Relaxed structures: Fm-3m KF(100) on Ia-3 Gd2O3(110)

12 cells of KF(100) on 2 of Gd2O3(110), with [010] along [001]; the film is strained by +1.6% and −4.3% in the plane and +0.8% along its normal. The learned potential PET-MAD placed the film on the substrate, for up to three pairs of terminations. DFT then relaxed up to 6 Å on each side of the interface, with the rest of the substrate held and the rest of the film rigid, and the same atoms of each slab alone.

The interface (84 F, 80 Gd, 84 K and 120 O atoms), relaxed in r2SCAN+rVV10:
368
Lattice="6.1873 8.7502 0 -12.3746 8.7502 0 0 0 50.4" pbc="T T F"
O 0.876 4.303 7.355
O -8.52 11.083 7.42
O 0.761 11.083 7.42
O -2.218 13.053 7.355
O -2.565 5.975 7.586
O -6.801 7.079 7.634
O 2.48 7.079 7.634
Gd -8.03 8.959 7.554
Gd 1.25 8.959 7.554
O -5.659 14.725 7.586
Gd 1.564 2.264 7.729
Gd -4.621 6.597 7.744
Gd 4.66 6.597 7.744
Gd -1.53 11.014 7.729
O -0.645 2.017 7.926
Gd -1.237 4.229 7.89
O -3.738 10.767 7.926
Gd -4.33 12.979 7.89
O -10.089 8.773 7.955
O -0.808 8.773 7.955
Gd -7.53 5.41 9.048
Gd 1.751 5.41 9.048
O -5.194 5.288 9.325
Gd -1.749 7.345 9.338
O -3.969 7.934 9.262
O 5.312 7.934 9.262
O -7.052 9.601 9.337
O 2.229 9.601 9.337
O -8.288 14.038 9.325
Gd -4.843 16.096 9.338
Gd -7.906 11.785 9.429
Gd 1.375 11.785 9.429
O 2.132 3.162 9.629
O -2.598 3.417 9.56
O -0.466 5.474 9.573
O -0.961 11.912 9.629
O -5.691 12.168 9.56
O -3.559 14.224 9.573
Gd -1.718 1.28 9.66
Gd -4.812 10.03 9.66
O -10.02 8.64 10.973
O -0.739 8.64 10.973
O -7.184 6.539 11.053
O 2.097 6.539 11.053
Gd -4.848 6.729 11.098
Gd 4.433 6.729 11.098
O -0.471 2.337 11.23
O -3.565 11.087 11.23
Gd -1.538 4.38 11.312
Gd -7.742 8.751 11.323
Gd 1.539 8.751 11.323
Gd -4.632 13.13 11.312
O -2.618 6.421 11.372
O -5.712 15.171 11.372
Gd -10.624 10.786 11.538
Gd -1.343 10.786 11.538
O -8.28 10.966 11.547
O 1.001 10.966 11.547
O -5.444 8.827 11.63
O 3.837 8.827 11.63
Gd -10.634 7.519 12.912
Gd -1.353 7.519 12.912
O -2.605 3.268 12.983
O -5.177 5.64 12.996
O -5.699 12.018 12.983
O -8.271 14.39 12.996
Gd -1.353 1.368 13.149
O -0.489 5.318 13.078
Gd -7.54 5.743 13.149
Gd 1.741 5.743 13.149
Gd -4.447 10.118 13.149
O -3.582 14.069 13.078
O 2.083 3.5 13.221
O -1.01 12.25 13.221
O -8.425 7.937 13.303
O 0.856 7.937 13.303
O -11.519 9.571 13.315
O -2.238 9.571 13.315
Gd -4.835 3.418 13.387
Gd -7.928 12.169 13.387
O -5.331 8.743 14.724
O 3.95 8.743 14.724
Gd -1.741 4.512 14.806
O -2.355 6.801 14.819
Gd -4.835 13.262 14.806
O -5.448 15.552 14.819
O -8.542 10.623 14.949
O 0.739 10.623 14.949
Gd 1.547 2.188 15.044
Gd -4.641 6.563 15.044
Gd 4.641 6.563 15.044
Gd -1.547 10.938 15.044
O -0.739 2.502 15.138
O -3.833 11.252 15.138
O -6.926 6.324 15.269
O 2.355 6.324 15.269
Gd -7.54 8.613 15.281
Gd 1.741 8.613 15.281
O -3.95 4.383 15.363
O -7.043 13.133 15.363
Gd -1.353 0.957 16.701
Gd -4.447 9.707 16.701
O 2.238 3.554 16.772
O -0.856 5.189 16.785
O -0.856 12.304 16.772
O -3.95 13.939 16.785
Gd -1.741 7.382 16.938
O -11.365 9.626 16.867
O -2.084 9.626 16.867
Gd -7.928 11.757 16.938
Gd 1.353 11.757 16.938
Gd -4.835 16.132 16.938
O -8.792 7.807 17.01
O 0.489 7.807 17.01
O -4.104 7.485 17.091
O 5.177 7.485 17.091
O -6.676 9.857 17.104
O 2.605 9.857 17.104
Gd -7.928 5.606 17.176
Gd 1.353 5.606 17.176
O -3.833 4.3 18.513
O -6.926 13.05 18.513
O -1.01 2.14 18.608
Gd 1.353 2.325 18.595
O -4.104 10.891 18.608
Gd -1.741 11.075 18.595
O -6.676 6.7 18.738
O 2.605 6.7 18.738
Gd -1.547 4.375 18.833
Gd -7.734 8.75 18.833
Gd 1.547 8.75 18.833
Gd -4.641 13.125 18.833
O -8.792 10.8 18.927
O 0.489 10.8 18.927
Gd -4.447 6.426 19.07
O -2.084 6.61 19.058
Gd -7.54 15.176 19.07
O -5.177 15.36 19.058
O 0.739 4.45 19.152
O -2.355 13.201 19.152
Gd -4.44 3.156 20.501
O -8.808 7.642 20.542
Gd -7.523 11.901 20.487
O 0.481 7.63 20.569
O -6.662 9.694 20.645
O -11.375 10.009 20.577
O -2.076 9.992 20.558
Gd -1.355 1.367 20.713
Gd -7.522 5.75 20.699
Gd 1.748 5.724 20.737
O 2.607 9.684 20.664
Gd -4.444 10.133 20.703
O -4.089 7.891 20.77
O 5.165 7.867 20.818
O -2.23 3.584 20.917
O -5.322 5.211 20.864
Gd -1.757 7.792 20.932
O -5.304 12.341 20.88
O -8.43 13.931 20.893
Gd -4.867 16.543 20.947
O 0.819 4.338 22.348
O -2.149 13.115 22.294
Gd 1.352 8.834 22.382
Gd -7.923 8.865 22.358
O -8.572 11.133 22.354
O 0.727 11.104 22.366
O -2.382 6.286 22.567
Gd -1.545 10.96 22.609
O -5.45 15.032 22.55
Gd -4.68 6.613 22.65
O 2.341 6.836 22.735
O -6.928 6.876 22.672
Gd -10.842 10.912 22.661
Gd -7.753 15.223 22.745
O -3.815 10.727 22.809
O -0.758 1.935 22.852
Gd -4.396 13.065 22.878
Gd -1.433 4.232 22.99
O -10.134 8.728 22.959
O -0.869 8.761 23.003
O -5.139 5.026 24.101
Gd 1.696 5.203 24.241
Gd -7.422 5.3 24.197
O -6.981 9.518 24.289
O -5.755 12.155 24.348
Gd -1.82 7.416 24.381
O 5.358 7.854 24.442
O -3.988 7.993 24.384
O 2.229 9.473 24.373
Gd -7.961 11.674 24.427
O -8.41 13.847 24.358
Gd -4.805 16.155 24.436
Gd 4.328 9.852 24.544
Gd 1.251 11.644 24.462
O -2.635 3.243 24.629
Gd -4.904 10.085 24.571
O -3.438 14.401 24.592
O 2.076 3.026 24.677
O -0.536 5.646 24.674
O -1.068 11.792 24.66
F -10.733 9.032 26.027
K -3.701 5.267 26.289
F -6.873 6.349 26.342
K 3.177 7.324 26.345
K 0.045 3.073 26.498
K -8.351 8.459 26.545
F 1.634 5.331 26.613
F -4.008 10.605 26.64
F -2.331 7.726 26.717
F -7.346 10.97 26.734
F 4.743 9.674 26.796
K -1.098 10.099 26.826
F 0.764 12.048 26.821
K -5.537 13.055 26.751
K -4.874 8.086 27.028
K -2.346 13.296 27.021
F 0.98 8.617 27.328
F -4.061 15.162 27.319
K -0.415 6.332 27.373
K -9.086 12.534 27.35
K -6.144 16.51 27.428
K 2.649 10.702 27.456
F -7.535 14.449 27.488
F -1.911 4.163 27.566
K -6.823 10.709 29.487
F -8.336 8.536 29.631
F -4.876 9.045 29.633
F -1.197 10.058 29.623
K 0.417 12.241 29.574
F -4.263 5.717 29.668
K -2.659 7.805 29.699
F -5.29 12.854 29.728
F -1.798 13.476 29.68
F 0.031 2.777 29.785
K -6.448 6.916 29.822
K 0.929 8.606 29.833
K 4.553 9.382 29.84
K -10.391 9.969 29.839
K -3.364 11.286 29.765
K -3.779 15.089 29.795
K -2.143 4.227 29.938
K 1.493 5.016 29.855
F -0.586 6.415 29.94
F 3.04 7.196 29.887
F -8.916 12.147 29.866
K -7.326 14.386 29.925
F -5.792 16.651 29.94
F 2.467 10.797 29.951
K -0.129 2.702 32.467
F -2.192 4.161 32.467
F 1.417 4.89 32.467
K -4.254 5.619 32.467
K -0.645 6.348 32.467
F -6.317 7.077 32.467
K 2.964 7.077 32.467
F -2.708 7.807 32.467
K -8.379 8.536 32.467
F 0.902 8.536 32.467
K -4.77 9.265 32.467
F 4.511 9.265 32.467
F -10.442 9.994 32.467
K -1.161 9.994 32.467
F -6.832 10.723 32.467
K 2.449 10.723 32.467
F -3.223 11.452 32.467
K -8.895 12.182 32.467
F 0.386 12.182 32.467
K -5.286 12.911 32.467
K -1.676 13.64 32.467
F -7.348 14.369 32.467
F -3.739 15.098 32.467
K -5.801 16.557 32.467
F -0.129 2.702 35.126
K -2.192 4.161 35.126
K 1.417 4.89 35.126
F -4.254 5.619 35.126
F -0.645 6.348 35.126
K -6.317 7.077 35.126
F 2.964 7.077 35.126
K -2.708 7.807 35.126
F -8.379 8.536 35.126
K 0.902 8.536 35.126
F -4.77 9.265 35.126
K 4.511 9.265 35.126
K -10.442 9.994 35.126
F -1.161 9.994 35.126
K -6.832 10.723 35.126
F 2.449 10.723 35.126
K -3.223 11.452 35.126
F -8.895 12.182 35.126
K 0.386 12.182 35.126
F -5.286 12.911 35.126
F -1.676 13.64 35.126
K -7.348 14.369 35.126
K -3.739 15.098 35.126
F -5.801 16.557 35.126
K -0.129 2.702 37.786
F -2.192 4.161 37.786
F 1.417 4.89 37.786
K -4.254 5.619 37.786
K -0.645 6.348 37.786
F -6.317 7.077 37.786
K 2.964 7.077 37.786
F -2.708 7.807 37.786
K -8.379 8.536 37.786
F 0.902 8.536 37.786
K -4.77 9.265 37.786
F 4.511 9.265 37.786
F -10.442 9.994 37.786
K -1.161 9.994 37.786
F -6.832 10.723 37.786
K 2.449 10.723 37.786
F -3.223 11.452 37.786
K -8.895 12.182 37.786
F 0.386 12.182 37.786
K -5.286 12.911 37.786
K -1.676 13.64 37.786
F -7.348 14.369 37.786
F -3.739 15.098 37.786
K -5.801 16.557 37.786
K -2.183 4.169 40.446
K 1.427 4.898 40.446
K -6.307 7.086 40.446
K -2.698 7.815 40.446
K 0.911 8.544 40.446
K 4.52 9.273 40.446
K -10.432 10.003 40.446
K -6.823 10.732 40.446
K -3.214 11.461 40.446
K 0.395 12.19 40.446
K -7.339 14.378 40.446
K -3.729 15.107 40.446
F -0.126 2.704 40.457
F -4.251 5.621 40.457
F -0.642 6.35 40.457
F 2.968 7.079 40.457
F -8.376 8.537 40.457
F -4.767 9.267 40.457
F -1.157 9.996 40.457
F 2.452 10.725 40.457
F -8.892 12.183 40.457
F -5.282 12.912 40.457
F -1.673 13.642 40.457
F -5.798 16.558 40.457
K -0.129 2.703 43.109
F -2.192 4.16 43.086
F 1.417 4.889 43.086
K -4.254 5.62 43.109
K -0.644 6.349 43.109
F -6.317 7.077 43.086
K 2.965 7.078 43.109
F -2.708 7.806 43.086
K -8.379 8.536 43.109
F 0.901 8.535 43.086
K -4.769 9.265 43.109
F 4.511 9.264 43.086
F -10.442 9.993 43.086
K -1.16 9.995 43.109
F -6.833 10.723 43.086
K 2.449 10.724 43.109
F -3.224 11.452 43.086
K -8.894 12.182 43.109
F 0.386 12.181 43.086
K -5.285 12.911 43.109
K -1.676 13.64 43.109
F -7.348 14.368 43.086
F -3.739 15.098 43.086
K -5.801 16.557 43.109

The strained slab of Fm-3m KF(100) alone (84 F and 84 K atoms), relaxed in r2SCAN+rVV10:
168
Lattice="6.1873 8.7502 0 -12.3746 8.7502 0 0 0 30.24" pbc="T T F"
K -0.102 2.718 7.13
K -4.229 5.634 7.137
K -0.622 6.367 7.141
K 2.986 7.095 7.13
K -8.35 8.557 7.139
K -4.745 9.288 7.136
K -1.139 10.016 7.14
K 2.474 10.739 7.146
K -8.869 12.203 7.148
K -5.26 12.932 7.138
K -1.646 13.659 7.137
K -5.772 16.578 7.147
F -2.166 4.177 7.164
F 1.44 4.911 7.156
F -6.287 7.096 7.16
F -2.686 7.825 7.16
F 0.924 8.555 7.165
F 4.537 9.28 7.156
F -10.415 10.012 7.161
F -6.811 10.745 7.163
F -3.199 11.475 7.158
F 0.413 12.197 7.163
F -7.323 14.389 7.167
F -3.71 15.117 7.162
F -0.107 2.717 9.795
K -2.169 4.176 9.812
K 1.437 4.903 9.802
F -4.233 5.635 9.799
F -0.625 6.366 9.8
K -6.29 7.099 9.811
F 2.985 7.093 9.796
K -2.687 7.823 9.811
F -8.356 8.554 9.801
K 0.922 8.552 9.812
F -4.745 9.287 9.798
K 4.532 9.277 9.804
K -10.417 10.011 9.814
F -1.141 10.013 9.801
K -6.809 10.74 9.809
F 2.471 10.74 9.802
K -3.198 11.475 9.809
F -8.872 12.198 9.802
K 0.409 12.197 9.811
F -5.263 12.927 9.799
F -1.65 13.66 9.798
K -7.325 14.386 9.811
K -3.715 15.113 9.811
F -5.777 16.574 9.801
K -0.106 2.716 12.468
F -2.168 4.174 12.468
F 1.441 4.904 12.468
K -4.231 5.633 12.468
K -0.621 6.362 12.468
F -6.293 7.091 12.468
K 2.988 7.091 12.468
F -2.684 7.82 12.468
K -8.355 8.55 12.468
F 0.926 8.55 12.468
K -4.746 9.279 12.468
F 4.535 9.279 12.468
F -10.418 10.008 12.468
K -1.137 10.008 12.468
F -6.809 10.737 12.468
K 2.473 10.737 12.468
F -3.199 11.466 12.468
K -8.871 12.195 12.468
F 0.41 12.195 12.468
K -5.262 12.924 12.468
K -1.652 13.654 12.468
F -7.324 14.383 12.468
F -3.715 15.112 12.468
K -5.777 16.57 12.468
F -0.106 2.716 15.127
K -2.168 4.174 15.127
K 1.441 4.904 15.127
F -4.231 5.633 15.127
F -0.621 6.362 15.127
K -6.293 7.091 15.127
F 2.988 7.091 15.127
K -2.684 7.82 15.127
F -8.355 8.55 15.127
K 0.926 8.55 15.127
F -4.746 9.279 15.127
K 4.535 9.279 15.127
K -10.418 10.008 15.127
F -1.137 10.008 15.127
K -6.809 10.737 15.127
F 2.473 10.737 15.127
K -3.199 11.466 15.127
F -8.871 12.195 15.127
K 0.41 12.195 15.127
F -5.262 12.924 15.127
F -1.652 13.654 15.127
K -7.324 14.383 15.127
K -3.715 15.112 15.127
F -5.777 16.57 15.127
K -0.106 2.716 17.787
F -2.168 4.174 17.787
F 1.441 4.904 17.787
K -4.231 5.633 17.787
K -0.621 6.362 17.787
F -6.293 7.091 17.787
K 2.988 7.091 17.787
F -2.684 7.82 17.787
K -8.355 8.55 17.787
F 0.926 8.55 17.787
K -4.746 9.279 17.787
F 4.535 9.279 17.787
F -10.418 10.008 17.787
K -1.137 10.008 17.787
F -6.809 10.737 17.787
K 2.473 10.737 17.787
F -3.199 11.466 17.787
K -8.871 12.195 17.787
F 0.41 12.195 17.787
K -5.262 12.924 17.787
K -1.652 13.654 17.787
F -7.324 14.383 17.787
F -3.715 15.112 17.787
K -5.777 16.57 17.787
K -2.159 4.183 20.447
K 1.451 4.912 20.447
K -6.284 7.1 20.447
K -2.674 7.829 20.447
K 0.935 8.558 20.447
K 4.544 9.287 20.447
K -10.408 10.016 20.447
K -6.799 10.745 20.447
K -3.19 11.475 20.447
K 0.419 12.204 20.447
K -7.315 14.391 20.447
K -3.706 15.121 20.447
F -0.102 2.718 20.458
F -4.227 5.634 20.458
F -0.618 6.364 20.458
F 2.991 7.093 20.458
F -8.352 8.551 20.458
F -4.743 9.28 20.458
F -1.133 10.009 20.458
F 2.476 10.739 20.458
F -8.868 12.197 20.458
F -5.258 12.926 20.458
F -1.649 13.655 20.458
F -5.774 16.572 20.458
K -0.105 2.716 23.11
F -2.169 4.174 23.087
F 1.441 4.903 23.087
K -4.23 5.633 23.11
K -0.621 6.362 23.11
F -6.293 7.09 23.087
K 2.989 7.091 23.11
F -2.684 7.819 23.087
K -8.355 8.55 23.11
F 0.925 8.549 23.087
K -4.745 9.279 23.11
F 4.534 9.278 23.087
F -10.418 10.007 23.087
K -1.136 10.008 23.11
F -6.809 10.736 23.087
K 2.473 10.737 23.11
F -3.2 11.465 23.087
K -8.87 12.196 23.11
F 0.409 12.195 23.087
K -5.261 12.925 23.11
K -1.652 13.654 23.11
F -7.325 14.382 23.087
F -3.715 15.111 23.087
K -5.777 16.571 23.11

The interface (84 F, 80 Gd, 84 K and 120 O atoms), relaxed in r2SCAN+rVV10:
368
Lattice="6.1873 8.7502 0 -12.3746 8.7502 0 0 0 50.4" pbc="T T F"
Gd 1.771 5.185 7.423
O -3.78 8.121 7.391
O 5.501 8.121 7.391
O -7.148 9.618 7.352
O 2.133 9.618 7.352
Gd -1.323 13.935 7.423
O -5.309 5.198 7.47
O -8.402 13.948 7.47
O -0.416 5.6 7.582
Gd -1.784 7.336 7.622
Gd -7.927 11.725 7.618
Gd 1.354 11.725 7.618
O -3.51 14.35 7.582
Gd -4.878 16.086 7.622
O 2.098 3.131 7.695
O -0.996 11.882 7.695
O -2.712 3.303 7.758
Gd -4.987 9.948 7.774
Gd 4.294 9.948 7.774
O -5.806 12.053 7.758
Gd -4.83 6.703 8.97
Gd 4.451 6.703 8.97
O -10.045 8.646 8.95
O -0.764 8.646 8.95
O -7.197 6.516 9.092
O 2.084 6.516 9.092
O -0.491 2.303 9.243
Gd -1.507 4.33 9.207
O -3.585 11.053 9.243
Gd -4.601 13.081 9.207
Gd -7.763 8.736 9.272
Gd 1.518 8.736 9.272
O -2.595 6.398 9.379
O -5.688 15.149 9.379
O -5.512 8.861 9.617
O 3.769 8.861 9.617
Gd -10.669 10.774 9.552
Gd -1.388 10.774 9.552
O -8.318 10.929 9.618
O 0.962 10.929 9.618
O -2.601 3.291 11.015
O -5.173 5.671 10.992
Gd -1.333 7.495 10.974
O -5.694 12.041 11.015
O -8.266 14.421 10.992
Gd -4.427 16.245 10.974
O -0.475 5.331 11.104
O -3.569 14.081 11.104
Gd -1.362 1.392 11.18
Gd -7.538 5.739 11.189
Gd 1.743 5.739 11.189
Gd -4.455 10.142 11.18
O 2.074 3.515 11.251
O -8.447 7.917 11.337
O 0.834 7.917 11.337
O -1.02 12.266 11.251
Gd -4.825 3.442 11.411
O -11.51 9.545 11.352
O -2.229 9.545 11.352
Gd -7.919 12.193 11.411
O -5.331 8.743 12.7
O 3.95 8.743 12.7
Gd -1.741 4.512 12.782
O -2.355 6.801 12.795
Gd -4.835 13.262 12.782
O -5.448 15.552 12.795
O -8.542 10.623 12.925
O 0.739 10.623 12.925
Gd 1.547 2.188 13.02
Gd -4.641 6.563 13.02
Gd 4.641 6.563 13.02
Gd -1.547 10.938 13.02
O -0.739 2.502 13.114
O -3.833 11.252 13.114
O -6.926 6.324 13.245
O 2.355 6.324 13.245
O -3.95 4.383 13.339
Gd -7.54 8.613 13.258
Gd 1.741 8.613 13.258
O -7.043 13.133 13.339
Gd -1.353 0.957 14.677
O 2.238 3.554 14.748
Gd -4.447 9.707 14.677
O -0.856 12.304 14.748
O -0.856 5.189 14.761
O -11.365 9.626 14.843
O -2.084 9.626 14.843
O -3.95 13.939 14.761
Gd -1.741 7.382 14.914
Gd -7.928 11.757 14.914
Gd 1.353 11.757 14.914
Gd -4.835 16.132 14.914
O -8.792 7.807 14.986
O 0.489 7.807 14.986
O -4.104 7.485 15.068
O 5.177 7.485 15.068
O -6.676 9.857 15.08
O 2.605 9.857 15.08
Gd -7.928 5.606 15.152
Gd 1.353 5.606 15.152
O -3.833 4.3 16.489
O -6.926 13.05 16.489
O -1.01 2.14 16.584
Gd 1.353 2.325 16.571
O -4.104 10.891 16.584
Gd -1.741 11.075 16.571
O -6.676 6.7 16.714
O 2.605 6.7 16.714
Gd -1.547 4.375 16.809
Gd -7.734 8.75 16.809
Gd 1.547 8.75 16.809
Gd -4.641 13.125 16.809
O -8.792 10.8 16.903
O 0.489 10.8 16.903
Gd -4.447 6.426 17.046
O -2.084 6.61 17.034
Gd -7.54 15.176 17.046
O -5.177 15.36 17.034
O 0.739 4.45 17.128
O -2.355 13.201 17.128
Gd -4.447 3.144 18.466
O -8.792 7.643 18.537
O 0.489 7.643 18.537
O -11.364 10.015 18.55
O -2.083 10.015 18.55
Gd -7.54 11.894 18.466
O -6.676 9.694 18.632
O 2.605 9.693 18.632
Gd -1.353 1.368 18.703
Gd -7.54 5.743 18.703
Gd 1.741 5.743 18.703
Gd -4.447 10.118 18.703
O -4.104 7.875 18.775
O 5.177 7.875 18.775
O -2.238 3.562 18.857
O -5.331 5.196 18.869
Gd -11.022 7.794 18.941
Gd -1.741 7.794 18.941
O -5.331 12.312 18.857
O -8.425 13.946 18.869
O 0.827 4.375 20.284
Gd -7.947 8.896 20.297
O -8.564 11.176 20.33
O -2.221 13.108 20.271
Gd 1.346 8.893 20.381
O 0.753 11.178 20.398
O -2.359 6.245 20.54
Gd 4.637 6.571 20.544
O -5.45 15.002 20.498
Gd 1.539 2.184 20.608
Gd -4.633 6.577 20.616
Gd -1.541 10.916 20.59
O -6.929 6.893 20.688
O 2.347 6.882 20.682
O -0.747 1.947 20.839
Gd -1.36 4.219 20.829
O -3.82 10.697 20.831
Gd -4.423 12.989 20.803
O -10.146 8.755 20.913
O -0.874 8.73 20.957
Gd -7.486 5.335 22.249
O -6.974 9.619 22.181
Gd 1.756 5.336 22.269
O 5.293 7.931 22.294
O -8.293 14.01 22.316
O -5.179 5.241 22.403
O -3.964 7.922 22.419
O 2.243 9.577 22.367
Gd -7.863 11.806 22.431
Gd -4.866 16.163 22.534
O 2.15 3.112 22.63
O -2.571 3.396 22.649
Gd -1.78 7.34 22.622
Gd 1.355 11.743 22.567
O -5.618 12.229 22.585
O -3.552 14.284 22.617
O -0.491 5.445 22.71
O -1.008 11.836 22.652
Gd -4.79 10.035 22.85
Gd -1.669 1.239 22.865
Gd 4.414 6.754 23.952
O -10.058 8.739 24.027
Gd -7.75 8.738 23.989
O -7.195 6.525 24.107
O 2.089 6.53 24.127
O -0.772 8.676 24.097
Gd -4.913 6.759 24.163
O -0.338 2.359 24.336
Gd -1.48 4.332 24.289
Gd 1.58 8.711 24.329
Gd -4.479 13.266 24.256
O -5.861 14.978 24.32
O -8.178 10.938 24.443
O -3.555 11.164 24.361
O -2.77 6.122 24.497
Gd -1.338 10.71 24.498
O -5.609 8.831 24.6
O 3.806 8.773 24.635
Gd -10.437 10.849 24.588
O 0.909 10.943 24.654
F -3.307 14.076 26.091
F 1.993 3.837 26.182
K -4.925 16.226 26.441
K 0.329 6.264 26.49
K -3.754 9.106 26.534
F -1.269 4.136 26.623
F -5.246 6.758 26.605
K -0.615 13.479 26.61
F 1.805 8.346 26.737
K 3.443 10.52 26.66
F -1.889 11.211 26.734
F -9.752 9.789 26.853
K -7.926 11.827 26.89
K -7.233 8.336 27.054
K -3.104 5.704 27.236
K 3.954 6.928 27.151
F -6.454 13.918 27.198
K 0.364 2.295 27.324
F -4.593 3.527 27.41
F -1.527 7.899 27.355
F 5.423 8.858 27.412
K 0.15 10.019 27.42
K -4.366 12.245 27.361
F -5.891 10.322 27.452
F 0.364 6.061 29.636
K -9.546 9.688 29.619
F -0.751 13.422 29.613
K -5.318 6.843 29.689
F -7.475 8.177 29.658
K 1.878 8.286 29.736
F 3.432 10.47 29.72
K -2.212 11.151 29.743
F -7.997 11.866 29.744
K -6.387 14.081 29.739
F 0.787 2.464 29.838
K -1.273 3.941 29.752
K 2.357 4.57 29.803
F 3.848 6.731 29.751
K -1.663 7.631 29.815
F -3.799 9.025 29.785
K -2.82 14.798 29.817
F -4.82 16.255 29.808
F -3.225 5.486 29.874
K 5.46 8.927 29.873
F -0.092 9.831 29.923
K -5.919 10.411 29.903
K 1.417 12.056 29.85
F -4.278 12.612 29.857
K 0.833 2.435 32.443
F -1.229 3.893 32.443
F 2.38 4.623 32.443
K -3.292 5.352 32.443
K 0.318 6.081 32.443
F -5.354 6.81 32.443
K 3.927 6.81 32.443
F -1.745 7.539 32.443
K -7.417 8.268 32.443
F 1.864 8.268 32.443
K -3.807 8.998 32.443
F 5.474 8.998 32.443
F -9.479 9.727 32.443
K -0.198 9.727 32.443
F -5.87 10.456 32.443
K 3.411 10.456 32.443
F -2.261 11.185 32.443
K -7.932 11.914 32.443
F 1.349 11.914 32.443
K -4.323 12.644 32.443
K -0.714 13.373 32.443
F -6.385 14.102 32.443
F -2.776 14.831 32.443
K -4.839 16.29 32.443
F 0.833 2.435 35.103
K -1.229 3.893 35.103
K 2.38 4.623 35.103
F -3.292 5.352 35.103
F 0.318 6.081 35.103
K -5.354 6.81 35.103
F 3.927 6.81 35.103
K -1.745 7.539 35.103
F -7.417 8.268 35.103
K 1.864 8.268 35.103
F -3.807 8.998 35.103
K 5.474 8.998 35.103
K -9.479 9.727 35.103
F -0.198 9.727 35.103
K -5.87 10.456 35.103
F 3.411 10.456 35.103
K -2.261 11.185 35.103
F -7.932 11.914 35.103
K 1.349 11.914 35.103
F -4.323 12.644 35.103
F -0.714 13.373 35.103
K -6.385 14.102 35.103
K -2.776 14.831 35.103
F -4.839 16.29 35.103
K 0.833 2.435 37.762
F -1.229 3.893 37.762
F 2.38 4.623 37.762
K -3.292 5.352 37.762
K 0.318 6.081 37.762
F -5.354 6.81 37.762
K 3.927 6.81 37.762
F -1.745 7.539 37.762
K -7.417 8.268 37.762
F 1.864 8.268 37.762
K -3.807 8.998 37.762
F 5.474 8.998 37.762
F -9.479 9.727 37.762
K -0.198 9.727 37.762
F -5.87 10.456 37.762
K 3.411 10.456 37.762
F -2.261 11.185 37.762
K -7.932 11.914 37.762
F 1.349 11.914 37.762
K -4.323 12.644 37.762
K -0.714 13.373 37.762
F -6.385 14.102 37.762
F -2.776 14.831 37.762
K -4.839 16.29 37.762
F 0.837 2.437 40.433
K -1.22 3.902 40.423
K 2.389 4.631 40.423
F -3.288 5.353 40.433
F 0.321 6.082 40.433
K -5.345 6.819 40.423
F 3.93 6.812 40.433
K -1.736 7.548 40.423
F -7.413 8.27 40.433
K 1.874 8.277 40.423
F -3.804 8.999 40.433
K 5.483 9.006 40.423
K -9.47 9.735 40.423
F -0.195 9.728 40.433
K -5.861 10.465 40.423
F 3.414 10.458 40.433
K -2.251 11.194 40.423
F -7.929 11.916 40.433
K 1.358 11.923 40.423
F -4.32 12.645 40.433
F -0.71 13.374 40.433
K -6.376 14.111 40.423
K -2.767 14.84 40.423
F -4.835 16.291 40.433
K 0.834 2.436 43.086
F -1.23 3.893 43.063
F 2.379 4.622 43.063
K -3.291 5.352 43.086
K 0.318 6.081 43.086
F -5.355 6.809 43.063
K 3.927 6.811 43.086
F -1.745 7.539 43.063
K -7.416 8.269 43.086
F 1.864 8.268 43.063
K -3.807 8.998 43.086
F 5.473 8.997 43.063
F -9.48 9.726 43.063
K -0.198 9.727 43.086
F -5.87 10.455 43.063
K 3.412 10.457 43.086
F -2.261 11.184 43.063
K -7.932 11.915 43.086
F 1.348 11.914 43.063
K -4.322 12.644 43.086
K -0.713 13.373 43.086
F -6.386 14.101 43.063
F -2.777 14.83 43.063
K -4.838 16.29 43.086
